Relaxed point defects in MgCd3Te4 (Amm2)

Each is one defect in a periodic cell, named by the atoms that it adds and removes. Nearby atoms may have rearranged, and its site needn't be the most stable one. Unless it was free, the lattice is the bulk crystal's, which may come from another functional.

One interstitial Cd atom (Cd25Mg8Te32), relaxed in r2SCAN+rVV10 with the lattice free:
65
Lattice="-9.2172 -9.233 0 -9.2172 9.233 0 27.6515 0 -13.0357" pbc="T T T"
Te 16.131 -4.614 -11.46
Te 16.131 -0.076 -11.545
Te 11.523 0.002 -11.491
Te 20.74 0.002 -11.491
Te 6.914 0.08 -11.545
Te 16.131 4.619 -11.492
Te 11.509 -4.614 -11.416
Te 11.536 4.619 -11.416
Cd 6.914 -2.146 -9.875
Cd 16.131 2.15 -9.875
Cd 11.563 -6.956 -9.817
Cd 11.563 -2.273 -9.817
Cd 16.131 -2.327 -9.811
Cd 6.914 2.331 -9.811
Cd 11.482 2.277 -9.817
Cd 11.482 6.96 -9.817
Cd 6.914 -4.614 -8.276
Te 9.27 -6.981 -8.175
Te 13.846 -2.349 -8.16
Te 4.559 -2.248 -8.175
Te 9.27 -2.248 -8.175
Te 13.776 2.252 -8.175
Te 4.629 2.353 -8.16
Te 9.199 2.353 -8.16
Te 9.199 6.884 -8.16
Mg 4.653 -4.614 -6.519
Mg 9.175 -4.614 -6.519
Cd 0.012 -0.042 -6.535
Cd 4.599 0.046 -6.535
Cd 9.229 0.046 -6.535
Cd 13.816 -0.042 -6.535
Mg 4.614 4.619 -6.536
Mg 9.214 4.619 -6.536
Te -2.303 -4.614 -4.952
Te 2.317 -4.614 -4.976
Te 2.294 4.619 -4.976
Te -6.912 0.002 -4.895
Te -2.303 0.021 -4.905
Te 2.306 0.002 -4.895
Te 6.914 -0.016 -4.905
Te -2.303 4.619 -4.788
Cd -2.303 -6.918 -3.308
Cd -6.92 -2.331 -3.302
Cd -2.303 -2.31 -3.308
Cd 2.313 -2.331 -3.302
Cd -6.904 2.335 -3.302
Cd 2.298 2.335 -3.302
Cd -2.303 2.297 -3.202
Cd -2.303 6.94 -3.202
Te -4.61 -6.94 -1.667
Te -4.61 -2.288 -1.667
Te 0.004 -2.288 -1.667
Te -9.213 2.293 -1.667
Te -9.185 -2.28 -1.618
Te -4.638 2.285 -1.618
Te 0.032 2.285 -1.618
Te -4.638 6.953 -1.618
Cd -4.629 -4.614 -0.068
Mg -13.853 0.02 -0.053
Mg -9.188 0.02 -0.053
Mg -4.636 -0.015 -0.053
Mg 0.03 -0.015 -0.053
Cd -9.195 4.619 -0.068
Cd -9.192 -4.614 -0.025
Cd -4.632 4.619 -0.025
